Relaxed structures: MgAg2SnTe4

In MgAg2SnTe4, one Mg atom in 5 was replaced by Zn or In. All runs used one cell of 40 atoms, in which the atoms and the lattice relaxed.

MgAg2SnTe4 (I-42m), relaxed in N12 (VASP):
{"group": "I-42m", "cell": {"a": 6.401, "c": 12.903}, "sites": [["Ag", "4d", 0, 0.5, 0.25], ["Mg", "2a", 0, 0, 0], ["Sn", "2b", 0, 0, 0.5], ["Te", "8i", 0.2479, 0.2479, 0.3724]]}

MgAg2SnTe4 (I-42m), relaxed in r2SCAN+rVV10 (our DFT code):
{"group": "I-42m", "cell": {"a": 6.397, "c": 12.928}, "sites": [["Ag", "4d", 0, 0.5, 0.25], ["Mg", "2a", 0, 0, 0], ["Sn", "2b", 0, 0, 0.5], ["Te", "8i", 0.2479, 0.2479, 0.3726]]}

MgAg2SnTe4 (I-42m), relaxed in TPSSh (VASP):
{"group": "I-42m", "cell": {"a": 6.433, "c": 13.075}, "sites": [["Ag", "4d", 0, 0.5, 0.25], ["Mg", "2a", 0, 0, 0], ["Sn", "2b", 0, 0, 0.5], ["Te", "8i", 0.2471, 0.2471, 0.3732]]}

MgAg2SnTe4 (I-42m), relaxed in LDA (CP2K):
{"group": "I-42m", "cell": {"a": 6.368, "c": 12.714}, "sites": [["Ag", "4d", 0, 0.5, 0.25], ["Mg", "2a", 0, 0, 0], ["Sn", "2b", 0, 0, 0.5], ["Te", "8i", 0.2467, 0.2467, 0.3701]]}

Zn substituting for Mg in MgAg2SnTe4 (I-42m), 1 in 5, relaxed in r2SCAN (our DFT code):
{"group": "I-4", "cell": {"a": 14.303, "c": 13.044}, "sites": [["Ag", "2c", 0, 0.5, 0.25], ["Ag", "2d", 0, 0.5, 0.75], ["Ag", "8g", 0.0976, 0.8021, 0.7513], ["Ag", "8g", 0.1003, 0.8014, 0.2487], ["Mg", "8g", 0.098, 0.3014, 0.5013], ["Sn", "2b", 0, 0, 0.5], ["Sn", "8g", 0.1006, 0.2962, 0.0007], ["Te", "8g", 0.048, 0.6508, 0.1264], ["Te", "8g", 0.0486, 0.1437, 0.8779], ["Te", "8g", 0.0492, 0.1493, 0.3738], ["Te", "8g", 0.0549, 0.6492, 0.6278], ["Te", "8g", 0.2494, 0.7499, 0.8719], ["Zn", "2a", 0, 0, 0]]}

Zn substituting for Mg in MgAg2SnTe4 (I-42m), 1 in 5, relaxed in PBEsol (our DFT code):
{"group": "I-4", "cell": {"a": 14.242, "c": 12.774}, "sites": [["Ag", "2c", 0, 0.5, 0.25], ["Ag", "2d", 0, 0.5, 0.75], ["Ag", "8g", 0.0975, 0.8022, 0.7517], ["Ag", "8g", 0.1002, 0.8015, 0.2484], ["Mg", "8g", 0.0979, 0.3015, 0.5014], ["Sn", "2b", 0, 0, 0.5], ["Sn", "8g", 0.1008, 0.2962, 0.0006], ["Te", "8g", 0.0483, 0.6506, 0.1293], ["Te", "8g", 0.0484, 0.1428, 0.8757], ["Te", "8g", 0.0494, 0.1497, 0.3707], ["Te", "8g", 0.0545, 0.6495, 0.6311], ["Te", "8g", 0.2494, 0.2506, 0.6314], ["Zn", "2a", 0, 0, 0]]}

Zn substituting for Mg in MgAg2SnTe4 (I-42m), 1 in 5, relaxed in N12 (VASP):
{"group": "I-4", "cell": {"a": 14.246, "c": 12.921}, "sites": [["Ag", "2c", 0, 0.5, 0.25], ["Ag", "2d", 0, 0.5, 0.75], ["Ag", "8g", 0.0982, 0.8016, 0.7514], ["Ag", "8g", 0.1, 0.8014, 0.2487], ["Mg", "8g", 0.0984, 0.3011, 0.5011], ["Sn", "2b", 0, 0, 0.5], ["Sn", "8g", 0.1004, 0.2969, 0.0005], ["Te", "8g", 0.0484, 0.6506, 0.1272], ["Te", "8g", 0.0485, 0.1442, 0.8769], ["Te", "8g", 0.0495, 0.1494, 0.3729], ["Te", "8g", 0.0539, 0.6494, 0.6284], ["Te", "8g", 0.2498, 0.7498, 0.8714], ["Zn", "2a", 0, 0, 0]]}

Zn substituting for Mg in MgAg2SnTe4 (I-42m), 1 in 5, relaxed in r2SCAN+rVV10 (our DFT code):
{"group": "I-4", "cell": {"a": 14.222, "c": 12.954}, "sites": [["Ag", "2c", 0, 0.5, 0.25], ["Ag", "2d", 0, 0.5, 0.75], ["Ag", "8g", 0.0972, 0.8024, 0.7513], ["Ag", "8g", 0.1004, 0.8013, 0.2488], ["Mg", "8g", 0.0978, 0.3017, 0.5014], ["Sn", "2b", 0, 0, 0.5], ["Sn", "8g", 0.1007, 0.2959, 0.0007], ["Te", "8g", 0.0481, 0.6507, 0.1268], ["Te", "8g", 0.0487, 0.1432, 0.8776], ["Te", "8g", 0.0493, 0.1497, 0.3734], ["Te", "8g", 0.055, 0.6493, 0.6283], ["Te", "8g", 0.249, 0.7495, 0.8712], ["Zn", "2a", 0, 0, 0]]}

Zn substituting for Mg in MgAg2SnTe4 (I-42m), 1 in 5, relaxed in TPSSh (VASP):
{"group": "I-4", "cell": {"a": 14.304, "c": 13.096}, "sites": [["Ag", "2c", 0, 0.5, 0.25], ["Ag", "2d", 0, 0.5, 0.75], ["Ag", "8g", 0.0978, 0.8018, 0.7512], ["Ag", "8g", 0.1004, 0.8014, 0.2489], ["Mg", "8g", 0.098, 0.3014, 0.501], ["Sn", "2b", 0, 0, 0.5], ["Sn", "8g", 0.1005, 0.2964, 0.0006], ["Te", "8g", 0.0478, 0.6509, 0.1264], ["Te", "8g", 0.0488, 0.1443, 0.8779], ["Te", "8g", 0.0492, 0.149, 0.3738], ["Te", "8g", 0.0549, 0.649, 0.6275], ["Te", "8g", 0.2495, 0.7501, 0.8722], ["Zn", "2a", 0, 0, 0]]}

Zn substituting for Mg in MgAg2SnTe4 (I-42m), 1 in 5, relaxed in HSE06 (our DFT code):
{"group": "I-4", "cell": {"a": 14.298, "c": 13.105}, "sites": [["Ag", "2c", 0, 0.5, 0.25], ["Ag", "2d", 0, 0.5, 0.75], ["Ag", "8g", 0.0983, 0.8017, 0.7512], ["Ag", "8g", 0.1002, 0.8013, 0.2488], ["Mg", "8g", 0.0981, 0.3013, 0.501], ["Sn", "2b", 0, 0, 0.5], ["Sn", "8g", 0.1004, 0.2965, 0.0006], ["Te", "8g", 0.0474, 0.651, 0.1253], ["Te", "8g", 0.0489, 0.1452, 0.8786], ["Te", "8g", 0.0491, 0.1486, 0.3749], ["Te", "8g", 0.0553, 0.6489, 0.6264], ["Te", "8g", 0.2494, 0.2499, 0.1265], ["Zn", "2a", 0, 0, 0]]}

Zn substituting for Mg in MgAg2SnTe4 (I-42m), 1 in 5, relaxed in LDA (CP2K):
{"group": "I-4", "cell": {"a": 14.159, "c": 12.727}, "sites": [["Ag", "2c", 0, 0.5, 0.25], ["Ag", "2d", 0, 0.5, 0.75], ["Ag", "8g", 0.097, 0.8024, 0.7517], ["Ag", "8g", 0.1002, 0.802, 0.2482], ["Mg", "8g", 0.0985, 0.3017, 0.5017], ["Sn", "2b", 0, 0, 0.5], ["Sn", "8g", 0.1008, 0.2963, 0.0007], ["Te", "8g", 0.0475, 0.651, 0.1294], ["Te", "8g", 0.0485, 0.1431, 0.8766], ["Te", "8g", 0.0492, 0.1491, 0.371], ["Te", "8g", 0.0552, 0.6493, 0.6311], ["Te", "8g", 0.2496, 0.2496, 0.1318], ["Zn", "2a", 0, 0, 0]]}

In substituting for Mg in MgAg2SnTe4 (I-42m), 1 in 5, relaxed in r2SCAN (our DFT code):
{"group": "I-4", "cell": {"a": 14.434, "c": 13.031}, "sites": [["Ag", "2c", 0, 0.5, 0.25], ["Ag", "2d", 0, 0.5, 0.75], ["Ag", "8g", 0.0989, 0.7988, 0.2509], ["Ag", "8g", 0.1009, 0.8011, 0.7484], ["In", "2a", 0, 0, 0], ["Mg", "8g", 0.0999, 0.2999, 0.5008], ["Sn", "2b", 0, 0, 0.5], ["Sn", "8g", 0.1009, 0.3023, 0.0024], ["Te", "8g", 0.0494, 0.1495, 0.374], ["Te", "8g", 0.0499, 0.6502, 0.6282], ["Te", "8g", 0.0504, 0.6497, 0.1273], ["Te", "8g", 0.0506, 0.1511, 0.8712], ["Te", "8g", 0.2496, 0.7498, 0.8715]]}

In substituting for Mg in MgAg2SnTe4 (I-42m), 1 in 5, relaxed in PBEsol (our DFT code):
{"group": "I-4", "cell": {"a": 14.371, "c": 12.76}, "sites": [["Ag", "2c", 0, 0.5, 0.25], ["Ag", "2d", 0, 0.5, 0.75], ["Ag", "8g", 0.099, 0.799, 0.2504], ["Ag", "8g", 0.1007, 0.8011, 0.7488], ["In", "2a", 0, 0, 0], ["Mg", "8g", 0.0998, 0.2999, 0.5007], ["Sn", "2b", 0, 0, 0.5], ["Sn", "8g", 0.1011, 0.3022, 0.0023], ["Te", "8g", 0.0495, 0.1498, 0.3708], ["Te", "8g", 0.0497, 0.6503, 0.6313], ["Te", "8g", 0.0504, 0.6495, 0.1301], ["Te", "8g", 0.0506, 0.1509, 0.8683], ["Te", "8g", 0.2494, 0.2504, 0.6315]]}

In substituting for Mg in MgAg2SnTe4 (I-42m), 1 in 5, relaxed in N12 (VASP):
{"group": "I-4", "cell": {"a": 14.366, "c": 12.914}, "sites": [["Ag", "2c", 0, 0.5, 0.25], ["Ag", "2d", 0, 0.5, 0.75], ["Ag", "8g", 0.0989, 0.7988, 0.251], ["Ag", "8g", 0.101, 0.8008, 0.7483], ["In", "2a", 0, 0, 0], ["Mg", "8g", 0.1, 0.3, 0.5006], ["Sn", "2b", 0, 0, 0.5], ["Sn", "8g", 0.101, 0.3023, 0.0023], ["Te", "8g", 0.0495, 0.1498, 0.3732], ["Te", "8g", 0.0496, 0.6502, 0.6287], ["Te", "8g", 0.0504, 0.6496, 0.128], ["Te", "8g", 0.0506, 0.1512, 0.8703], ["Te", "8g", 0.2495, 0.2505, 0.629]]}

In substituting for Mg in MgAg2SnTe4 (I-42m), 1 in 5, relaxed in r2SCAN+rVV10 (our DFT code):
{"group": "I-4", "cell": {"a": 14.355, "c": 12.934}, "sites": [["Ag", "2c", 0, 0.5, 0.25], ["Ag", "2d", 0, 0.5, 0.75], ["Ag", "8g", 0.0989, 0.7988, 0.2506], ["Ag", "8g", 0.1008, 0.8013, 0.7486], ["In", "2a", 0, 0, 0], ["Mg", "8g", 0.0999, 0.2999, 0.5009], ["Sn", "2b", 0, 0, 0.5], ["Sn", "8g", 0.101, 0.3024, 0.0024], ["Te", "8g", 0.0493, 0.1498, 0.3735], ["Te", "8g", 0.0497, 0.6504, 0.6288], ["Te", "8g", 0.0506, 0.6495, 0.1277], ["Te", "8g", 0.0507, 0.1511, 0.8707], ["Te", "8g", 0.2495, 0.7496, 0.871]]}

In substituting for Mg in MgAg2SnTe4 (I-42m), 1 in 5, relaxed in HSE06 (our DFT code):
{"group": "I-4", "cell": {"a": 14.418, "c": 13.097}, "sites": [["Ag", "2c", 0, 0.5, 0.25], ["Ag", "2d", 0, 0.5, 0.75], ["Ag", "8g", 0.0988, 0.7989, 0.2507], ["Ag", "8g", 0.1011, 0.8012, 0.7485], ["In", "2a", 0, 0, 0], ["Mg", "8g", 0.0999, 0.2999, 0.501], ["Sn", "2b", 0, 0, 0.5], ["Sn", "8g", 0.1009, 0.3023, 0.0023], ["Te", "8g", 0.0491, 0.1488, 0.3752], ["Te", "8g", 0.0496, 0.65, 0.126], ["Te", "8g", 0.0507, 0.1518, 0.873], ["Te", "8g", 0.0509, 0.65, 0.6271], ["Te", "8g", 0.2493, 0.2501, 0.1272]]}

In substituting for Mg in MgAg2SnTe4 (I-42m), 1 in 5, relaxed in LDA (CP2K):
{"group": "I-4", "cell": {"a": 14.287, "c": 12.713}, "sites": [["Ag", "2c", 0, 0.5, 0.25], ["Ag", "2d", 0, 0.5, 0.75], ["Ag", "8g", 0.0992, 0.7995, 0.2505], ["Ag", "8g", 0.1002, 0.8011, 0.7488], ["In", "2a", 0, 0, 0], ["Mg", "8g", 0.1002, 0.3003, 0.5004], ["Sn", "2b", 0, 0, 0.5], ["Sn", "8g", 0.1012, 0.3021, 0.0022], ["Te", "8g", 0.0493, 0.1491, 0.371], ["Te", "8g", 0.0494, 0.65, 0.1304], ["Te", "8g", 0.0504, 0.65, 0.6311], ["Te", "8g", 0.0507, 0.1513, 0.8689], ["Te", "8g", 0.2497, 0.7502, 0.8685]]}
